Relaxed surfaces of Ca3Cd4Sn4 (Immm)

Miller indices refer to the conventional cell with roughly a = 4.7 Å, b = 7.7 Å, c = 15.6 Å. A slab's termination, or an adsorbate's site, needn't be the most stable one. Unless it was free, the lattice is the bulk crystal's, which may come from another functional.

A (121) slab (12 Ca, 16 Cd and 16 Sn atoms), relaxed in r2SCAN+rVV10 with the first 22 atoms held:
44
Lattice="9.1456 0 0 -3.5386 10.8174 0 0 0 25.3444" pbc="T T F"
Cd 6.825 2.293 10.42
Sn 7.343 5.177 10.579
Sn 2.837 6.509 10.877
Ca 2.388 9.867 10.869
Cd 0.154 7.316 11.038
Ca 1.255 3.592 11.217
Cd -1.183 10.686 11.396
Sn 8.817 0.676 11.557
Ca 5.728 8.136 11.566
Sn 4.312 2.008 11.855
Cd 4.83 4.892 12.014
Cd -1.066 5.885 13.33
Sn -0.548 8.769 13.489
Ca 7.181 2.642 13.779
Sn 4.092 10.101 13.787
Cd 4.947 0.091 13.948
Ca 2.509 7.185 14.127
Cd 3.61 3.461 14.306
Ca 1.375 0.911 14.476
Sn 0.926 4.268 14.467
Sn 5.566 5.6 14.765
Cd 6.085 8.484 14.924
Sn 5.999 1.702 7.692
Cd 2.116 9.718 7.696
Cd -1.257 3.88 7.867
Sn 1.515 3.274 7.955
Ca 1.08 6.374 8.076
Cd 6.818 6.86 8.187
Ca 9.032 0.242 8.413
Sn 4.112 7.857 8.608
Cd 3.303 1.246 8.718
Ca 4.449 4.419 8.699
Sn -0.579 9.142 8.771
Sn 4.342 1.635 16.573
Ca -0.685 6.358 16.646
Cd 0.461 9.531 16.627
Sn -0.348 2.92 16.737
Ca 3.877 10.535 16.931
Cd 6.091 3.918 17.158
Ca 2.684 4.404 17.268
Sn 2.249 7.503 17.39
Cd 5.021 6.897 17.478
Cd 1.648 1.059 17.648
Sn -2.235 9.075 17.652

A (114) slab (12 Ca, 16 Cd and 16 Sn atoms), relaxed in r2SCAN+rVV10 with the first 20 atoms held:
44
Lattice="8.9226 0 0 0.6824 11.361 0 0 0 25.6298" pbc="T T F"
Sn 7.706 6.161 10.851
Sn 7.033 10.947 11.047
Ca 1.286 8.392 11.336
Cd 4.497 9.496 11.321
Ca 4.461 5.61 11.395
Cd 4.426 1.724 11.468
Ca 7.637 2.829 11.454
Sn 1.889 0.274 11.743
Sn 1.217 5.06 11.939
Cd 6.998 8.364 12.44
Cd 8.958 11.342 13.19
Sn 5.134 3.286 13.691
Sn 4.461 8.071 13.887
Ca 1.889 2.735 14.235
Ca 7.637 5.517 14.176
Cd 1.925 6.621 14.161
Cd 2.536 10.21 14.308
Ca 5.747 11.314 14.294
Sn 8.923 8.76 14.583
Sn 7.567 2.184 14.779
Cd 5.027 5.872 7.885
Sn 1.214 8.825 7.907
Sn 0.226 2.368 7.996
Cd 7.24 4.44 8.437
Ca 2.833 0.089 8.576
Sn 4.137 3.205 8.61
Cd 6.363 1.514 8.706
Ca 1.437 5.58 8.674
Ca 7.062 8.458 8.772
Sn 3.723 8.071 8.969
Cd 9.419 11.144 9.408
Cd 1.846 2.8 10.385
Cd 4.505 5.545 15.245
Cd 6.537 8.562 16.222
Sn 2.628 0.275 16.661
Cd 8.91 6.832 16.924
Ca 8.893 11.248 16.858
Ca 4.914 2.766 16.956
Sn 2.214 5.141 17.02
Ca 3.518 8.256 17.054
Cd 8.033 3.905 17.193
Sn 6.124 5.977 17.634
Cd 1.324 2.473 17.744
Sn 5.819 10.882 17.723

A (013) slab (9 Ca, 12 Cd and 12 Sn atoms), relaxed in r2SCAN+rVV10 with the first 11 atoms held:
33
Lattice="4.7903 0 0 2.3952 13.8288 0 0 0 27.4465" pbc="T T F"
Ca 4.79 6.146 11.856
Ca 4.79 10.324 12.467
Cd 2.395 3.39 13.187
Sn 2.395 8.042 13.196
Cd 2.395 12.629 13.159
Sn 2.395 0.486 13.342
Sn 4.79 4.125 14.715
Cd 4.79 1.221 14.87
Cd 2.395 5.81 14.899
Sn 2.395 10.397 14.861
Ca 4.79 8.115 15.591
Ca 2.395 13.596 7.88
Cd 4.79 11.083 8.066
Ca 4.79 4.211 8.334
Sn 2.395 1.881 8.581
Sn 4.79 8.113 8.708
Cd 2.395 6.53 8.983
Cd 2.395 8.919 10.446
Sn 2.395 11.752 10.442
Cd 4.79 13.39 10.38
Sn 2.395 4.117 10.463
Ca 4.79 1.842 11.262
Ca 4.79 12.327 16.151
Ca 2.395 2.831 16.937
Sn 4.79 0.49 17.547
Cd 2.395 9.433 17.579
Sn 2.395 6.519 17.718
Cd 4.79 4.885 18.096
Cd 4.79 7.836 18.944
Cd 2.395 11.875 18.859
Sn 4.79 2.497 19.586
Sn 4.79 10.541 19.582
Ca 2.395 0.248 19.749

A (116) slab (15 Ca, 20 Cd and 20 Sn atoms), relaxed in r2SCAN+rVV10 with the first 17 atoms held:
55
Lattice="8.9226 0 0 3.2542 14.5168 0 0 0 25.9602" pbc="T T F"
Sn 2.572 10.231 11.739
Cd 6.998 6.887 11.782
Cd 5.108 11.707 11.753
Sn 5.134 1.662 12.016
Ca 8.319 12.793 11.955
Ca 1.889 1.015 12.441
Sn 7.567 0.369 12.867
Ca 7.637 3.755 12.928
Cd 1.925 4.841 13.13
Sn 4.461 6.317 13.144
Cd 8.958 9.661 13.101
Cd 4.426 3.512 14.005
Sn 8.923 6.855 13.962
Cd 2.536 8.331 13.976
Ca 5.747 9.417 14.178
Sn 5.817 12.803 14.238
Ca 11.494 12.157 14.664
Sn 10.158 8.231 7.517
Ca 1.383 5.061 7.731
Sn 3.779 7.106 8.256
Ca 7.023 7.718 8.335
Sn 9.76 13.041 8.508
Ca 3.555 10.582 8.637
Cd 2.419 2.002 8.673
Cd 6.99 11.98 8.949
Sn 4.832 13.755 9.222
Cd 9.414 10.24 9.403
Cd 4.514 0.374 9.477
Sn 7.652 4.902 9.669
Ca 7.747 1.485 9.754
Ca 4.452 4.486 10.318
Sn 1.156 3.7 10.637
Ca 10.193 7.18 10.791
Cd 4.422 8.16 10.812
Sn 6.965 9.703 10.895
Cd 11.469 12.98 10.884
Ca 5.079 0.338 15.032
Sn 8.232 11.526 15.15
Cd 8.286 1.316 15.515
Sn 1.687 3.194 15.492
Cd 6.512 6.432 15.522
Cd 1.993 0.336 16.167
Sn 6.455 3.599 16.174
Ca 3.358 6.012 16.322
Sn 3.344 9.306 16.545
Ca 8.966 8.758 16.716
Cd 9.072 5.424 16.961
Cd 3.92 2.624 17.221
Ca 5.569 11.74 17.337
Sn 5.849 8.421 17.467
Cd 8.725 12.768 17.793
Cd 11.015 11.351 17.905
Cd 6.376 1.134 17.973
Sn 11.965 14.064 18.022
Sn 3.552 0.155 18.657

A (123) slab (15 Ca, 20 Cd and 20 Sn atoms), relaxed in r2SCAN+rVV10 with the first 20 atoms held:
55
Lattice="9.1456 0 0 0.5888 12.17 0 0 0 27.6506" pbc="T T F"
Cd 1.066 6.522 11.673
Cd 4.281 10.58 11.656
Ca 4.672 1.66 11.754
Sn 1.803 3.684 11.799
Sn 6.965 10.97 12.381
Ca 6.637 7.664 12.683
Sn 6.308 4.358 12.985
Ca 8.012 1.498 13.613
Sn 2.325 11.643 13.568
Cd 8.992 4.747 13.71
Cd 3.061 8.805 13.693
Cd 2.438 2.242 14.243
Ca 3.418 5.491 14.34
Cd 8.957 10.354 14.26
Sn 0.548 7.516 14.385
Sn 5.121 2.631 14.967
Ca 5.382 11.496 15.27
Sn 5.054 8.19 15.572
Sn 0.481 3.305 16.154
Ca 6.757 5.33 16.199
Sn 9.476 9.007 7.863
Ca 0.907 12.071 7.904
Sn 4.551 4.168 8.178
Cd 5.581 1.626 8.648
Cd 1.807 2.846 8.635
Ca 2.04 6.169 8.577
Cd 3.111 9.313 8.628
Cd 5.431 6.883 8.748
Sn 3.861 12.097 9.101
Ca 6.568 10.062 9.187
Sn 8.182 7.196 9.675
Ca 7.887 3.855 10.095
Sn 7.598 0.549 10.398
Cd 1.241 0.944 11.038
Cd 4.369 4.884 10.975
Sn 3.655 7.734 11.064
Ca 0.766 9.787 11.156
Cd 1.427 0.463 16.339
Cd 7.783 8.565 16.441
Ca 2.072 9.354 16.849
Sn 8.498 11.449 16.822
Cd 7.019 2.056 17.004
Cd 1.067 6.06 17
Sn 3.77 6.571 17.656
Ca 3.61 3.096 17.765
Sn 3.868 11.921 18.425
Ca 5.483 9.022 18.875
Cd 8.897 4.185 18.977
Sn 8.235 7.096 18.964
Cd 5.858 5.388 19.237
Cd 6.688 12.046 19.239
Ca 0.205 0.797 19.313
Cd 8.871 9.918 19.452
Sn 6.594 2.714 19.853
Sn 2.568 9.979 20.126

A (011) slab (12 Ca, 16 Cd and 16 Sn atoms), relaxed in r2SCAN+rVV10 with the first 14 atoms held:
44
Lattice="9.1456 0 0 -2.5091 9.2463 0 0 0 28.6378" pbc="T T F"
Sn 1.515 2.893 12.219
Sn 0.261 7.516 12.219
Sn 6.155 1.67 12.825
Sn 4.901 6.293 12.825
Cd -0.478 2.352 14.12
Cd -1.732 6.975 14.12
Ca 3.098 0.841 14.319
Ca 1.843 5.464 14.319
Cd 5.419 3.952 14.517
Cd 4.164 8.575 14.517
Sn 0.041 0.011 15.812
Sn -1.214 4.634 15.812
Sn 3.426 3.412 16.419
Sn 2.172 8.035 16.419
Cd 2.654 2.274 7.82
Cd 0.86 8.7 7.756
Ca 9.137 0.018 8
Sn 3.559 8.447 8.84
Sn 4.848 3.748 8.991
Sn 0.356 2.724 9.592
Sn -0.846 7.083 9.584
Cd 5.466 6.442 9.717
Cd 6.788 1.829 9.771
Ca 2.062 5.515 9.969
Ca 3.432 0.933 10.485
Ca 7.674 4.562 11.644
Cd 3.038 8.192 11.727
Cd 4.204 3.698 11.81
Ca 6.48 9.207 11.758
Cd 0.737 2.606 16.828
Ca 5.097 6.344 16.879
Cd -0.606 7.359 16.911
Ca 6.413 1.743 16.994
Ca 1.509 5.371 18.152
Ca 2.88 0.79 18.669
Cd 7.299 4.475 18.867
Cd 6.112 9.109 18.921
Sn 4.585 3.58 19.046
Sn 3.278 8.467 19.054
Sn 0.094 2.556 19.647
Sn -1.127 7.104 19.798
Ca 4.95 6.287 20.638
Cd 2.288 4.03 20.818
Cd 1.573 6.851 20.882

A (011) slab (6 Ca, 8 Cd and 8 Sn atoms), relaxed in r2SCAN+rVV10 with the first 8 atoms held:
22
Lattice="4.7903 0 0 2.3952 8.8264 0 0 0 27.0065" pbc="T T F"
Sn 4.79 0.042 11.592
Sn 2.395 4.2 12.199
Cd 2.395 1.419 12.582
Ca 4.79 6.545 12.688
Ca 4.79 3.085 14.319
Cd 2.395 8.211 14.425
Sn 2.395 5.43 14.808
Sn 2.395 0.761 15.414
Sn 2.402 1.943 7.589
Ca 2.4 8.554 7.604
Cd 2.396 4.682 7.956
Sn 4.791 6.352 8.391
Cd 2.396 0.249 9.84
Ca 4.792 3.112 9.963
Cd 2.396 6.309 10.304
Cd 2.394 3.321 16.702
Ca 4.788 6.518 17.043
Cd 4.789 0.554 17.167
Sn 4.789 3.278 18.615
Cd 2.395 4.948 19.051
Ca 2.39 1.076 19.403
Sn 2.389 7.687 19.417

A (123) slab (30 Ca, 40 Cd and 40 Sn atoms), relaxed in r2SCAN+rVV10 with the first 44 atoms held:
110
Lattice="12.1842 0 0 -0.884 18.2698 0 0 0 27.9529" pbc="T T F"
Cd 10.333 5.37 11.656
Cd 6.124 8.385 11.673
Cd 9.891 14.505 11.656
Cd 5.682 17.52 11.673
Ca 1.441 4.548 11.754
Sn 3.325 7.512 11.799
Ca 0.999 13.683 11.754
Sn 2.883 16.647 11.799
Sn 10.851 2.708 12.381
Sn 10.409 11.843 12.381
Ca 7.533 2.877 12.683
Ca 7.091 12.011 12.683
Sn 4.216 3.045 12.985
Sn 3.774 12.18 12.985
Ca 1.441 1.205 13.613
Sn 11.3 7.376 13.568
Ca 0.999 10.34 13.613
Sn 10.858 16.511 13.568
Cd 4.734 0.383 13.71
Cd 8.501 6.503 13.693
Cd 4.292 9.518 13.71
Cd 8.059 15.638 13.693
Cd 1.915 6.809 14.243
Cd 1.473 15.944 14.243
Cd 10.333 0.688 14.26
Ca 5.208 5.987 14.34
Cd 9.891 9.823 14.26
Ca 4.766 15.121 14.34
Sn 7.091 8.951 14.385
Sn 6.649 18.086 14.385
Sn 2.434 4.147 14.967
Sn 1.992 13.282 14.967
Ca 11.3 4.315 15.27
Ca 10.858 13.45 15.27
Sn 7.982 4.483 15.572
Sn 7.54 13.618 15.572
Ca 5.208 2.643 16.199
Sn 2.883 8.814 16.154
Ca 4.766 11.778 16.199
Sn 2.441 17.949 16.154
Cd 8.501 1.821 16.297
Cd 0.084 7.941 16.28
Cd 8.059 10.956 16.297
Cd -0.358 17.076 16.28
Sn 9.015 0.137 7.842
Sn 8.718 9.286 7.843
Ca 11.224 17.947 7.907
Sn 4.04 4.527 8.085
Sn 3.501 13.92 8.168
Cd 8.954 6.443 8.492
Cd 6.911 4.104 8.643
Ca 5.844 7.311 8.639
Ca 5.39 16.534 8.575
Cd 2.059 16.601 8.631
Cd 1.408 3.665 8.675
Cd 1.031 12.753 8.695
Cd 8.624 15.703 8.671
Cd 6.167 13.083 8.865
Cd 2.456 6.751 8.981
Sn 11.755 5.91 9.096
Sn 11.414 15.004 9.118
Ca 9.979 3.06 9.166
Ca 9.444 12.252 9.169
Sn 6.727 10.357 9.636
Sn 7.137 1.339 9.661
Ca 3.788 1.398 10.119
Ca 3.381 10.662 10.185
Sn -0.134 10.655 10.259
Sn 0.488 1.569 10.408
Cd 4.69 4.935 10.933
Cd 0.547 8.004 10.953
Cd 4.188 14.169 10.98
Sn 7.03 14.988 11.037
Cd 0.123 17.077 11.047
Sn 7.469 5.87 11.096
Ca 9.399 8.774 11.116
Ca 8.92 18.007 11.154
Ca 8.993 7.552 16.837
Ca 8.588 16.589 16.799
Sn 11.361 1.338 16.916
Sn 10.923 10.457 16.857
Cd 5.201 17.519 16.905
Cd 2.019 2.157 16.973
Cd 5.661 8.322 16.999
Cd 1.518 11.391 17.02
Sn 5.72 14.757 17.545
Sn 6.341 5.672 17.693
Ca 2.827 5.665 17.768
Ca 2.419 14.928 17.834
Sn 11.665 5.969 18.317
Sn 11.255 14.987 18.292
Sn 6.978 1.322 18.835
Ca 8.947 4.075 18.783
Ca 8.412 13.266 18.787
Sn 6.637 10.417 18.857
Cd 3.751 9.575 18.972
Cd 0.041 3.243 19.088
Cd 9.768 0.623 19.282
Cd 5.177 3.574 19.258
Ca 0.363 9.016 19.314
Cd 11.48 12.222 19.31
Cd 4.799 12.661 19.278
Cd 3.265 17.995 19.322
Ca -0.067 18.062 19.378
Cd 9.438 9.884 19.461
Sn 2.707 2.407 19.785
Sn 2.167 11.799 19.868
Ca 6.283 16.649 20.046
Sn 9.673 7.04 20.11
Sn 9.377 16.189 20.111

A (013) slab (18 Ca, 24 Cd and 24 Sn atoms), relaxed in r2SCAN+rVV10 with the first 24 atoms held:
66
Lattice="4.7903 0 0 0 27.6576 0 0 0 28.0576" pbc="T T F"
Ca 0 6.146 11.856
Ca 2.395 19.975 11.856
Ca 0 10.324 12.467
Ca 2.395 24.153 12.467
Cd 2.395 3.39 13.187
Sn 2.395 8.042 13.196
Cd 2.395 12.629 13.159
Cd 0 17.219 13.187
Sn 0 21.871 13.196
Cd 0 26.458 13.159
Sn 2.395 0.486 13.342
Sn 0 14.315 13.342
Sn 0 4.125 14.715
Sn 2.395 17.953 14.715
Cd 0 1.221 14.87
Cd 2.395 5.81 14.899
Sn 2.395 10.397 14.861
Cd 2.395 15.049 14.87
Cd 0 19.639 14.899
Sn 0 24.226 14.861
Ca 0 8.115 15.591
Ca 2.395 21.944 15.591
Ca 0 12.293 16.202
Ca 2.395 26.122 16.202
Ca 0 27.435 7.861
Cd 2.395 24.916 8.078
Ca 0 4.194 8.334
Ca 2.395 18.213 8.296
Sn 0 7.851 8.444
Sn 0 15.942 8.524
Sn 2.395 1.886 8.559
Sn 2.395 21.99 8.714
Cd 0 20.431 9.03
Cd 2.395 6.484 9.075
Cd 0 10.557 9.143
Cd 0 13.565 10.076
Sn 2.395 11.866 10.341
Cd 2.395 27.227 10.345
Sn 0 25.618 10.436
Sn 2.395 4.074 10.478
Cd 2.395 8.915 10.453
Sn 0 18.02 10.502
Cd 0 22.804 10.466
Ca 2.395 15.677 11.144
Ca 0 1.804 11.255
Ca 2.395 2.806 16.802
Ca 0 16.591 16.913
Sn 0 0.536 17.579
Sn 2.395 6.65 17.621
Cd 2.395 9.464 17.592
Sn 2.395 14.248 17.555
Cd 0 23.353 17.605
Cd 0 5.041 17.713
Sn 0 20.402 17.717
Cd 2.395 18.703 17.982
Cd 2.395 21.711 18.915
Cd 2.395 11.837 19.027
Cd 0 25.784 18.982
Sn 0 10.278 19.343
Sn 0 2.724 19.499
Sn 2.395 16.326 19.534
Sn 2.395 24.417 19.614
Ca 2.395 0.416 19.723
Ca 0 14.055 19.762
Cd 0 7.352 19.979
Ca 2.395 4.833 20.196
